Relaxed structures from a DFT study of the etch step CH3Cl(g) → CH3 (on 1 Ge) + Cl (on 1 Ge) (CH3Cl breaking its C-Cl bond) on bare Ge(100), with buckled dimers (p(2×2))

They can include metastable forms and reference structures, such as a clean host or a free molecule. Learned potentials proposed many of the starting structures, and made any amorphous part.

A slab (CClGe56H19), relaxed in r2SCAN+rVV10 with the first 32 atoms held:
77
Lattice="11.3135 0 0 0 11.3135 0 0 0 25" pbc="T T F"
H 3.683 0.842 6.007
H 9.322 0.855 6
H 4.815 1.974 6.007
H 10.459 1.992 6
H 0.855 3.665 6
H 6.498 3.683 6.007
H 1.992 4.802 6
H 7.63 4.815 6.007
H 3.665 6.511 6
H 9.34 6.498 6.007
H 4.802 7.649 6
H 10.472 7.63 6.007
H 0.842 9.34 6.007
H 6.511 9.322 6
H 1.974 10.472 6.007
H 7.649 10.459 6
Ge 2.828 0 6.938
Ge 8.485 0 6.938
Ge 0 2.828 6.938
Ge 5.657 2.828 6.938
Ge 2.828 5.657 6.938
Ge 8.485 5.657 6.938
Ge 0 8.485 6.938
Ge 5.657 8.485 6.938
Ge 1.414 1.414 8.352
Ge 7.071 1.414 8.352
Ge 4.243 4.243 8.352
Ge 9.899 4.243 8.352
Ge 1.414 7.071 8.352
Ge 7.071 7.071 8.352
Ge 4.243 9.899 8.352
Ge 9.899 9.899 8.352
Ge 11.305 0.009 9.76
Ge 8.528 2.785 9.759
Ge 2.786 2.873 9.759
Ge 0.012 5.65 9.758
Ge 5.648 5.665 9.762
Ge 2.872 8.441 9.761
Ge 8.44 8.528 9.759
Ge 5.664 11.302 9.758
Ge 4.223 1.434 11.078
Ge 7.093 4.219 11.083
Ge 9.879 7.09 11.077
Ge 1.436 9.878 11.081
Ge 9.92 1.394 11.26
Ge 1.398 4.27 11.261
Ge 4.263 7.051 11.266
Ge 7.043 9.915 11.261
Ge 2.823 0.006 12.465
Ge 5.646 2.83 12.462
Ge 8.482 5.668 12.46
Ge 11.306 8.491 12.465
Ge 8.471 0.003 12.71
Ge 11.311 2.842 12.71
Ge 2.832 5.659 12.731
Ge 5.654 8.482 12.731
Ge 1.565 1.468 14.05
Ge 4.23 4.081 14.048
Ge 9.741 4.214 14.048
Ge 7.231 7.082 14.046
Ge 7.102 1.572 14.051
Ge 1.433 7.23 14.06
Ge 9.845 9.748 14.051
Ge 4.085 9.883 14.06
Ge 4.962 0.71 14.843
Ge 10.605 6.354 14.839
Ge 0.655 10.658 14.82
Ge 6.345 4.968 14.96
Ge 2.333 8.983 15.639
Ge 3.271 2.398 15.665
Ge 8.079 3.237 15.676
Ge 8.913 8.042 15.664
H 3.791 6.46 16.405
H 5.041 7.718 16.696
C 4.514 6.863 17.108
Cl 5.741 5.568 17.398
H 4.057 7.091 18.065

A slab (CClGe56H19), relaxed in r2SCAN+rVV10 with the first 32 atoms held:
77
Lattice="11.3135 0 0 0 11.3135 0 0 0 25" pbc="T T F"
H 3.683 0.842 6.007
H 9.322 0.855 6
H 4.815 1.974 6.007
H 10.459 1.992 6
H 0.855 3.665 6
H 6.498 3.683 6.007
H 1.992 4.802 6
H 7.63 4.815 6.007
H 3.665 6.511 6
H 9.34 6.498 6.007
H 4.802 7.649 6
H 10.472 7.63 6.007
H 0.842 9.34 6.007
H 6.511 9.322 6
H 1.974 10.472 6.007
H 7.649 10.459 6
Ge 2.828 0 6.938
Ge 8.485 0 6.938
Ge 0 2.828 6.938
Ge 5.657 2.828 6.938
Ge 2.828 5.657 6.938
Ge 8.485 5.657 6.938
Ge 0 8.485 6.938
Ge 5.657 8.485 6.938
Ge 1.414 1.414 8.352
Ge 7.071 1.414 8.352
Ge 4.243 4.243 8.352
Ge 9.899 4.243 8.352
Ge 1.414 7.071 8.352
Ge 7.071 7.071 8.352
Ge 4.243 9.899 8.352
Ge 9.899 9.899 8.352
Ge 11.304 0.009 9.76
Ge 8.529 2.785 9.759
Ge 2.784 2.874 9.759
Ge 0.009 5.651 9.759
Ge 5.649 5.665 9.762
Ge 2.874 8.44 9.76
Ge 8.44 8.529 9.76
Ge 5.664 11.302 9.758
Ge 4.223 1.435 11.074
Ge 7.096 4.221 11.081
Ge 9.873 7.089 11.081
Ge 1.436 9.877 11.079
Ge 9.92 1.394 11.261
Ge 1.394 4.269 11.26
Ge 4.265 7.051 11.265
Ge 7.045 9.918 11.262
Ge 2.825 0.006 12.462
Ge 5.65 2.829 12.456
Ge 8.474 5.671 12.469
Ge 11.307 8.489 12.464
Ge 8.473 0.006 12.715
Ge 11.306 2.843 12.713
Ge 2.829 5.661 12.723
Ge 5.656 8.484 12.729
Ge 1.56 1.461 14.047
Ge 4.225 4.078 14.032
Ge 7.103 1.581 14.054
Ge 9.737 4.216 14.053
Ge 7.222 7.089 14.058
Ge 1.435 7.229 14.06
Ge 9.85 9.748 14.052
Ge 4.089 9.881 14.057
Ge 4.964 0.707 14.833
Ge 10.605 6.356 14.833
Ge 0.666 10.646 14.823
Ge 6.323 4.98 14.958
Ge 2.354 8.971 15.647
Ge 3.271 2.394 15.651
Ge 8.066 3.254 15.685
Ge 8.918 8.042 15.665
H 3.678 6.29 16.281
C 3.859 5.998 17.312
Cl 5.588 5.513 17.435
H 3.261 5.135 17.588
H 3.713 6.838 17.983

A slab (CClGe56H19), relaxed in r2SCAN+rVV10 with the first 32 atoms held:
77
Lattice="11.3135 0 0 0 11.3135 0 0 0 25" pbc="T T F"
H 3.683 0.842 6.007
H 9.322 0.855 6
H 4.815 1.974 6.007
H 10.459 1.992 6
H 0.855 3.665 6
H 6.498 3.683 6.007
H 1.992 4.802 6
H 7.63 4.815 6.007
H 3.665 6.511 6
H 9.34 6.498 6.007
H 4.802 7.649 6
H 10.472 7.63 6.007
H 0.842 9.34 6.007
H 6.511 9.322 6
H 1.974 10.472 6.007
H 7.649 10.459 6
Ge 2.828 0 6.938
Ge 8.485 0 6.938
Ge 0 2.828 6.938
Ge 5.657 2.828 6.938
Ge 2.828 5.657 6.938
Ge 8.485 5.657 6.938
Ge 0 8.485 6.938
Ge 5.657 8.485 6.938
Ge 1.414 1.414 8.352
Ge 7.071 1.414 8.352
Ge 4.243 4.243 8.352
Ge 9.899 4.243 8.352
Ge 1.414 7.071 8.352
Ge 7.071 7.071 8.352
Ge 4.243 9.899 8.352
Ge 9.899 9.899 8.352
Ge 11.305 0.011 9.758
Ge 8.53 2.784 9.76
Ge 2.783 2.875 9.759
Ge 0.008 5.649 9.76
Ge 5.645 5.665 9.758
Ge 2.871 8.441 9.76
Ge 8.442 8.529 9.758
Ge 5.665 11.306 9.76
Ge 4.218 1.437 11.079
Ge 7.089 4.221 11.077
Ge 9.877 7.096 11.078
Ge 1.431 9.878 11.078
Ge 9.923 1.393 11.263
Ge 1.394 4.265 11.262
Ge 4.264 7.049 11.263
Ge 7.053 9.921 11.26
Ge 2.827 -0.001 12.462
Ge 5.658 2.824 12.468
Ge 8.491 5.644 12.453
Ge 0.01 8.48 12.462
Ge 0.003 2.828 12.72
Ge 2.83 5.655 12.724
Ge 5.667 8.478 12.715
Ge 8.494 11.306 12.721
Ge 9.742 4.224 14.032
Ge 7.234 7.09 14.049
Ge 1.437 7.23 14.039
Ge 4.107 9.876 14.045
Ge 1.569 1.443 14.059
Ge 7.115 1.566 14.06
Ge 4.214 4.088 14.062
Ge 9.872 9.733 14.059
Ge 4.974 0.702 14.844
Ge 6.362 4.951 14.832
Ge 0.697 10.614 14.835
Ge 10.655 6.316 14.949
Ge 2.397 8.934 15.632
Ge 3.274 2.383 15.668
Ge 8.061 3.276 15.659
Ge 8.906 8.049 15.678
Cl 0.062 5.448 17.333
H 1.108 7.496 17.882
H 10.638 7.548 18.107
C 0.235 6.976 18.268
H 0.355 6.692 19.309

A slab (CClGe56H21), relaxed in r2SCAN+rVV10 with the first 32 atoms held:
79
Lattice="11.3135 0 0 0 11.3135 0 0 0 25" pbc="T T F"
H 3.683 0.842 6.007
H 9.322 0.855 6
H 4.815 1.974 6.007
H 10.459 1.992 6
H 0.855 3.665 6
H 6.498 3.683 6.007
H 1.992 4.802 6
H 7.63 4.815 6.007
H 3.665 6.511 6
H 9.34 6.498 6.007
H 4.802 7.648 6
H 10.472 7.63 6.007
H 0.842 9.34 6.007
H 6.511 9.322 6
H 1.974 10.472 6.007
H 7.648 10.459 6
Ge 2.828 0 6.938
Ge 8.485 0 6.938
Ge 0 2.828 6.938
Ge 5.657 2.828 6.938
Ge 2.828 5.657 6.938
Ge 8.485 5.657 6.938
Ge 0 8.485 6.938
Ge 5.657 8.485 6.938
Ge 1.414 1.414 8.352
Ge 7.071 1.414 8.352
Ge 4.243 4.243 8.352
Ge 9.899 4.243 8.352
Ge 1.414 7.071 8.352
Ge 7.071 7.071 8.352
Ge 4.243 9.899 8.352
Ge 9.899 9.899 8.352
Ge 11.301 0.012 9.764
Ge 8.521 2.793 9.761
Ge 2.796 2.862 9.757
Ge 0.014 5.642 9.754
Ge 5.644 5.669 9.763
Ge 2.864 8.45 9.76
Ge 8.452 8.518 9.758
Ge 5.672 11.3 9.754
Ge 4.232 1.422 11.078
Ge 7.085 4.226 11.089
Ge 9.892 7.08 11.078
Ge 1.431 9.882 11.09
Ge 1.396 4.256 11.249
Ge 7.058 9.918 11.25
Ge 9.909 1.404 11.266
Ge 4.253 7.061 11.263
Ge 2.801 0.04 12.456
Ge 5.617 2.852 12.456
Ge 8.459 5.696 12.454
Ge 11.273 8.511 12.457
Ge 0.024 2.816 12.719
Ge 2.828 5.642 12.711
Ge 5.671 8.487 12.712
Ge 8.497 11.29 12.72
Ge 7.024 1.503 14.008
Ge 9.811 4.291 14.006
Ge 1.375 7.177 14.011
Ge 4.138 9.942 14.011
Ge 1.552 1.401 14.066
Ge 4.22 4.09 14.053
Ge 7.223 7.094 14.052
Ge 9.913 9.762 14.066
Ge 4.873 0.777 14.887
Ge 10.538 6.443 14.882
Ge 6.128 5.186 15.152
Ge 0.476 10.838 15.225
Ge 7.898 3.417 15.26
Ge 2.241 9.075 15.308
Ge 3.189 2.457 15.676
Ge 8.856 8.125 15.677
H 8.273 3.043 16.701
H 0.14 11.173 16.692
H 3.522 7.806 17.117
C 2.746 8.571 17.135
Cl 5.626 5.69 17.237
H 1.867 8.188 17.653
H 3.113 9.455 17.657

A slab (CClGe56H19), relaxed in r2SCAN+rVV10 with the first 32 atoms held:
77
Lattice="11.3135 0 0 0 11.3135 0 0 0 25" pbc="T T F"
H 3.683 0.842 6.007
H 9.322 0.855 6
H 4.815 1.974 6.007
H 10.459 1.992 6
H 0.855 3.665 6
H 6.498 3.683 6.007
H 1.992 4.802 6
H 7.63 4.815 6.007
H 3.665 6.511 6
H 9.34 6.498 6.007
H 4.802 7.648 6
H 10.472 7.63 6.007
H 0.842 9.34 6.007
H 6.511 9.322 6
H 1.974 10.472 6.007
H 7.648 10.459 6
Ge 2.828 0 6.938
Ge 8.485 0 6.938
Ge 0 2.828 6.938
Ge 5.657 2.828 6.938
Ge 2.828 5.657 6.938
Ge 8.485 5.657 6.938
Ge 0 8.485 6.938
Ge 5.657 8.485 6.938
Ge 1.414 1.414 8.352
Ge 7.071 1.414 8.352
Ge 4.243 4.243 8.352
Ge 9.899 4.243 8.352
Ge 1.414 7.071 8.352
Ge 7.071 7.071 8.352
Ge 4.243 9.899 8.352
Ge 9.899 9.899 8.352
Ge 11.296 0.018 9.756
Ge 8.525 2.789 9.76
Ge 2.788 2.865 9.759
Ge 0.014 5.651 9.758
Ge 5.655 5.659 9.766
Ge 2.878 8.436 9.755
Ge 8.449 8.525 9.759
Ge 5.661 11.299 9.758
Ge 4.233 1.439 11.089
Ge 7.098 4.216 11.101
Ge 9.873 7.078 11.087
Ge 1.432 9.88 11.056
Ge 1.396 4.263 11.25
Ge 7.052 9.918 11.25
Ge 9.913 1.401 11.262
Ge 4.265 7.049 11.262
Ge 0.011 8.495 12.446
Ge 2.816 11.3 12.449
Ge 5.63 2.844 12.486
Ge 8.47 5.683 12.486
Ge 8.452 0.022 12.711
Ge 11.291 2.862 12.712
Ge 2.858 5.618 12.711
Ge 5.697 8.456 12.711
Ge 1.578 1.5 14.024
Ge 1.376 7.117 14
Ge 9.822 9.738 14.019
Ge 4.197 9.935 14.002
Ge 7.119 1.611 14.079
Ge 4.277 4.116 14.071
Ge 9.702 4.194 14.08
Ge 7.202 7.041 14.072
Ge 4.973 0.777 14.848
Ge 10.535 6.341 14.85
Ge 0.553 10.767 14.812
Ge 6.237 5.08 15.218
Ge 2.298 9.015 15.252
Ge 3.257 2.436 15.658
Ge 8.032 3.281 15.744
Ge 8.883 8.063 15.657
Cl 5.507 5.806 17.188
H 3.402 7.909 17.242
C 2.634 8.677 17.153
H 1.715 8.336 17.629
H 2.975 9.595 17.63
